Relaxed surfaces of ZrTi2C2 (R-3m)

Miller indices refer to the conventional cell with roughly a = 3.2 Å, c = 23.0 Å. A slab's termination, or an adsorbate's site, needn't be the most stable one. Unless it was free, the lattice is the bulk crystal's, which may come from another functional.

A (0001) slab (2 C, 2 Ti and 1 Zr atoms), relaxed in r2SCAN:
5
Lattice="3.1836 0 0 -1.5918 2.7571 0 0 0 19.9965" pbc="T T F"
Ti 0 0 7.563
C 1.592 0.919 8.486
Zr 0 1.838 9.998
C 0 0 11.51
Ti 1.592 0.919 12.434

A (0001) slab with CO added as an adsorbate (7 C, 1 O, 6 Ti and 3 Zr atoms), relaxed in r2SCAN with the first 9 atoms held:
17
Lattice="0 5.5142 0 -4.7754 2.7571 0 0 0 19.9965" pbc="T T F"
Ti 0 0 6.313
Ti -1.592 2.757 6.313
Ti -3.184 5.514 6.313
C -1.592 0.919 7.236
C -3.184 3.676 7.236
C 0 3.676 7.236
Zr -3.184 1.838 8.748
Zr 0 1.838 8.748
Zr -1.592 4.595 8.748
C -1.599 2.771 10.211
C -3.196 5.507 10.175
C -4.767 8.258 10.21
Ti -3.287 3.745 11.245
Ti -4.767 6.31 11.245
Ti -1.456 0.997 11.274
C -0.085 1.79 12.493
O -3.775 5.177 12.864

A (0001) slab with CO added as an adsorbate (7 C, 1 O, 6 Ti and 3 Zr atoms), relaxed in r2SCAN with the first 9 atoms held:
17
Lattice="0 5.5142 0 -4.7754 2.7571 0 0 0 19.9965" pbc="T T F"
Ti 0 0 6.313
Ti -1.592 2.757 6.313
Ti -3.184 5.514 6.313
C -1.592 0.919 7.236
C -3.184 3.676 7.236
C 0 3.676 7.236
Zr -3.184 1.838 8.748
Zr 0 1.838 8.748
Zr -1.592 4.595 8.748
C 0 0.023 10.077
C -1.608 2.747 10.297
C -3.168 5.505 10.297
Ti -1.5 0.889 11.222
Ti -3.275 3.646 11.222
Ti 0 3.751 11.213
C 0 5.238 12.535
O 0 1.014 12.75

A (0001) slab with H added as an adsorbate (6 C, 1 H, 6 Ti and 3 Zr atoms), relaxed in r2SCAN with the first 9 atoms held:
16
Lattice="0 5.5142 0 -4.7754 2.7571 0 0 0 19.9965" pbc="T T F"
Ti 0 0 6.313
Ti -1.592 2.757 6.313
Ti -3.184 5.514 6.313
C -1.592 0.919 7.236
C -3.184 3.676 7.236
C 0 3.676 7.236
Zr -3.184 1.838 8.748
Zr 0 1.838 8.748
Zr -1.592 4.595 8.748
C -4.77 2.76 10.24
C -1.592 2.751 10.24
C -3.189 5.517 10.24
Ti -3.132 3.706 11.195
Ti -0.052 3.706 11.195
Ti -1.592 6.373 11.195
H -1.592 4.595 12.212

A (0001) slab with H added as an adsorbate (6 C, 1 H, 6 Ti and 3 Zr atoms), relaxed in r2SCAN with the first 9 atoms held:
16
Lattice="0 5.5142 0 -4.7754 2.7571 0 0 0 19.9965" pbc="T T F"
Ti 0 0 6.313
Ti -1.592 2.757 6.313
Ti -3.184 5.514 6.313
C -1.592 0.919 7.236
C -3.184 3.676 7.236
C 0 3.676 7.236
Zr -3.184 1.838 8.748
Zr 0 1.838 8.748
Zr -1.592 4.595 8.748
C 0 0 10.093
C -1.592 2.757 10.32
C -3.184 5.514 10.32
Ti -1.511 0.872 11.203
Ti -3.264 3.629 11.203
Ti 0 3.769 11.203
H 0 0 12.409

A (0001) slab with N added as an adsorbate (6 C, 1 N, 6 Ti and 3 Zr atoms), relaxed in r2SCAN with the first 9 atoms held:
16
Lattice="0 5.5142 0 -4.7754 2.7571 0 0 0 19.9965" pbc="T T F"
Ti 0 0 6.313
Ti -1.592 2.757 6.313
Ti -3.184 5.514 6.313
C -1.592 0.919 7.236
C -3.184 3.676 7.236
C 0 3.676 7.236
Zr -3.184 1.838 8.748
Zr 0 1.838 8.748
Zr -1.592 4.595 8.748
C -4.771 2.755 10.223
C -1.596 2.755 10.224
C -3.184 5.519 10.224
Ti -1.758 1.015 11.27
Ti -3.184 3.484 11.27
Ti -4.609 6.53 11.27
N -3.183 1.838 12.323

A (0001) slab (4 C, 4 Ti and 2 Zr atoms), relaxed in RPBE:
10
Lattice="3.2085 0 0 -1.6042 2.7786 0 0 0 27.7219" pbc="T T F"
Ti 0 0 7.546
C 1.604 0.926 8.492
Zr 0 1.852 10.016
C 0 0 11.48
Ti 1.604 0.926 12.505
Ti 0 1.852 15.217
C 0 0 16.242
Zr 1.604 0.926 17.706
C 0 1.852 19.23
Ti 0 0 20.176

A (0001) slab with CO added as an adsorbate (17 C, 1 O, 16 Ti and 8 Zr atoms), relaxed in RPBE with the first 20 atoms held:
42
Lattice="6.4169 0 0 -3.2085 5.5572 0 0 0 27.7219" pbc="T T F"
Ti 0 0 6.296
Ti 3.208 0 6.296
Ti -1.604 2.779 6.296
Ti 1.604 2.779 6.296
C 1.604 0.926 7.242
C 4.813 0.926 7.242
C 0 3.705 7.242
C 3.208 3.705 7.242
Zr 0 1.852 8.766
Zr 3.208 1.852 8.766
Zr -1.604 4.631 8.766
Zr 1.604 4.631 8.766
C 0 0 10.23
C 3.208 0 10.23
C -1.604 2.779 10.23
C 1.604 2.779 10.23
Ti 1.604 0.926 11.255
Ti 4.813 0.926 11.255
Ti 0 3.705 11.255
Ti 3.208 3.705 11.255
Ti 3.181 1.836 13.949
Ti 1.568 4.61 13.949
Ti -0.042 1.835 13.952
Ti -1.64 4.603 13.952
C 1.571 2.763 14.979
C 4.776 2.757 15.002
C -0.03 5.536 14.979
C 3.172 5.536 14.978
Zr 1.573 0.908 16.409
Zr 4.783 0.889 16.461
Zr -0.03 3.688 16.461
Zr 3.162 3.698 16.461
C -0.054 1.847 17.902
C 3.181 1.836 17.871
C -1.636 4.586 17.903
C 1.565 4.608 18.083
Ti 4.739 2.736 18.898
Ti 3.089 0.021 18.963
Ti 0.111 0.064 18.986
Ti 1.562 2.664 18.963
C 1.515 0.874 20.22
O 2.599 1.501 20.626

A (0001) slab with CO added as an adsorbate (17 C, 1 O, 16 Ti and 8 Zr atoms), relaxed in RPBE with the first 20 atoms held:
42
Lattice="6.4169 0 0 -3.2085 5.5572 0 0 0 27.7219" pbc="T T F"
Ti 0 0 6.296
Ti 3.208 0 6.296
Ti -1.604 2.779 6.296
Ti 1.604 2.779 6.296
C 1.604 0.926 7.242
C 4.813 0.926 7.242
C 0 3.705 7.242
C 3.208 3.705 7.242
Zr 0 1.852 8.766
Zr 3.208 1.852 8.766
Zr -1.604 4.631 8.766
Zr 1.604 4.631 8.766
C 0 0 10.23
C 3.208 0 10.23
C -1.604 2.779 10.23
C 1.604 2.779 10.23
Ti 1.604 0.926 11.255
Ti 4.813 0.926 11.255
Ti 0 3.705 11.255
Ti 3.208 3.705 11.255
Ti -1.619 4.52 13.944
Ti 1.589 4.532 13.949
Ti -0.024 1.74 13.952
Ti 3.203 1.74 13.952
C 1.589 2.667 14.956
C 4.798 2.665 14.996
C -0.01 5.45 14.985
C 3.188 5.45 14.985
Zr 1.589 0.82 16.427
Zr -0.006 3.591 16.434
Zr 3.185 3.592 16.434
Zr 4.798 0.816 16.492
C -1.619 4.537 17.765
C 0.001 1.748 17.987
C 3.178 1.748 17.987
C 1.589 4.499 18.026
Ti 1.589 2.639 18.922
Ti 4.798 2.799 18.941
Ti -0.117 5.404 18.939
Ti 3.295 5.405 18.94
C -1.619 4.296 20.28
O 1.584 0.054 20.504

A (0001) slab with H added as an adsorbate (16 C, 1 H, 16 Ti and 8 Zr atoms), relaxed in RPBE with the first 20 atoms held:
41
Lattice="6.4169 0 0 -3.2085 5.5572 0 0 0 27.7219" pbc="T T F"
Ti 0 0 6.296
Ti 3.208 0 6.296
Ti -1.604 2.779 6.296
Ti 1.604 2.779 6.296
C 1.604 0.926 7.242
C 4.813 0.926 7.242
C 0 3.705 7.242
C 3.208 3.705 7.242
Zr 0 1.852 8.766
Zr 3.208 1.852 8.766
Zr -1.604 4.631 8.766
Zr 1.604 4.631 8.766
C 0 0 10.23
C 3.208 0 10.23
C -1.604 2.779 10.23
C 1.604 2.779 10.23
Ti 1.604 0.926 11.255
Ti 4.813 0.926 11.255
Ti 0 3.705 11.255
Ti 3.208 3.705 11.255
Ti 0 1.848 13.962
Ti 3.208 1.852 13.96
Ti -1.608 4.633 13.962
Ti 1.608 4.633 13.962
C 0 0 15.001
C 3.208 0.001 14.983
C 1.605 2.778 14.983
C 4.812 2.778 14.983
Zr 0 3.705 16.44
Zr 1.612 0.931 16.46
Zr 4.805 0.931 16.46
Zr 3.208 3.696 16.46
C 0 1.841 17.944
C -1.614 4.637 17.944
C 1.614 4.637 17.944
C 3.208 1.852 18.011
Ti 0 0 18.915
Ti -1.557 2.806 18.934
Ti 1.557 2.806 18.934
Ti 0 5.502 18.934
H 0 3.705 19.952

A (0001) slab with H added as an adsorbate (16 C, 1 H, 16 Ti and 8 Zr atoms), relaxed in RPBE with the first 20 atoms held:
41
Lattice="6.4169 0 0 -3.2085 5.5572 0 0 0 27.7219" pbc="T T F"
Ti 0 0 6.296
Ti 3.208 0 6.296
Ti -1.604 2.779 6.296
Ti 1.604 2.779 6.296
C 1.604 0.926 7.242
C 4.813 0.926 7.242
C 0 3.705 7.242
C 3.208 3.705 7.242
Zr 0 1.852 8.766
Zr 3.208 1.852 8.766
Zr -1.604 4.631 8.766
Zr 1.604 4.631 8.766
C 0 0 10.23
C 3.208 0 10.23
C -1.604 2.779 10.23
C 1.604 2.779 10.23
Ti 1.604 0.926 11.255
Ti 4.813 0.926 11.255
Ti 0 3.705 11.255
Ti 3.208 3.705 11.255
Ti 0 1.852 13.958
Ti 3.208 1.86 13.959
Ti -1.611 4.627 13.959
Ti 1.611 4.627 13.959
C 3.208 0 14.966
C 1.606 2.78 14.993
C 4.81 2.78 14.993
C 3.208 5.555 14.993
Zr 1.61 0.923 16.444
Zr 4.807 0.923 16.444
Zr 0 3.712 16.444
Zr 3.208 3.705 16.479
C 0 1.852 17.795
C 3.208 1.862 18.018
C -1.613 4.626 18.018
C 1.613 4.626 18.018
Ti 3.208 0 18.928
Ti 0 0.106 18.933
Ti -1.512 2.725 18.933
Ti 1.512 2.725 18.933
H 0 1.852 20.144

A (0001) slab with N added as an adsorbate (16 C, 1 N, 16 Ti and 8 Zr atoms), relaxed in RPBE with the first 20 atoms held:
41
Lattice="6.4169 0 0 -3.2085 5.5572 0 0 0 27.7219" pbc="T T F"
Ti 0 0 6.296
Ti 3.208 0 6.296
Ti -1.604 2.779 6.296
Ti 1.604 2.779 6.296
C 1.604 0.926 7.242
C 4.813 0.926 7.242
C 0 3.705 7.242
C 3.208 3.705 7.242
Zr 0 1.852 8.766
Zr 3.208 1.852 8.766
Zr -1.604 4.631 8.766
Zr 1.604 4.631 8.766
C 0 0 10.23
C 3.208 0 10.23
C -1.604 2.779 10.23
C 1.604 2.779 10.23
Ti 1.604 0.926 11.255
Ti 4.813 0.926 11.255
Ti 0 3.705 11.255
Ti 3.208 3.705 11.255
Ti 0 1.842 13.946
Ti 3.208 1.852 13.946
Ti -1.613 4.636 13.946
Ti 1.613 4.636 13.946
C 0 0 15.002
C 3.208 0.007 14.978
C 1.61 2.775 14.978
C 4.807 2.775 14.978
Zr 0 3.705 16.387
Zr 1.621 0.936 16.459
Zr 4.796 0.936 16.459
Zr 3.208 3.686 16.459
C 0 1.841 17.893
C -1.615 4.637 17.893
C 1.615 4.637 17.893
C 3.208 1.852 18.076
Ti 0 0 18.862
Ti -1.462 2.861 18.994
Ti 1.462 2.861 18.994
Ti 0 5.392 18.994
N 0 3.705 20.022

A (0001) slab with N added as an adsorbate (16 C, 1 N, 16 Ti and 8 Zr atoms), relaxed in RPBE with the first 20 atoms held:
41
Lattice="6.4169 0 0 -3.2085 5.5572 0 0 0 27.7219" pbc="T T F"
Ti 0 0 6.296
Ti 3.208 0 6.296
Ti -1.604 2.779 6.296
Ti 1.604 2.779 6.296
C 1.604 0.926 7.242
C 4.813 0.926 7.242
C 0 3.705 7.242
C 3.208 3.705 7.242
Zr 0 1.852 8.766
Zr 3.208 1.852 8.766
Zr -1.604 4.631 8.766
Zr 1.604 4.631 8.766
C 0 0 10.23
C 3.208 0 10.23
C -1.604 2.779 10.23
C 1.604 2.779 10.23
Ti 1.604 0.926 11.255
Ti 4.813 0.926 11.255
Ti 0 3.705 11.255
Ti 3.208 3.705 11.255
Ti 0 1.852 13.943
Ti 3.208 1.87 13.96
Ti -1.62 4.622 13.96
Ti 1.62 4.622 13.96
C 3.208 0 14.948
C 1.608 2.781 14.994
C 4.809 2.781 14.994
C 3.208 5.553 14.994
Zr 1.61 0.923 16.434
Zr 4.807 0.923 16.434
Zr 0 3.712 16.434
Zr 3.208 3.705 16.54
C 0 1.852 17.683
C 3.208 1.833 18.035
C -1.587 4.641 18.035
C 1.587 4.641 18.035
Ti 3.208 0 18.919
Ti 0 0.179 18.973
Ti -1.45 2.689 18.973
Ti 1.45 2.689 18.973
N 0 1.852 20.079
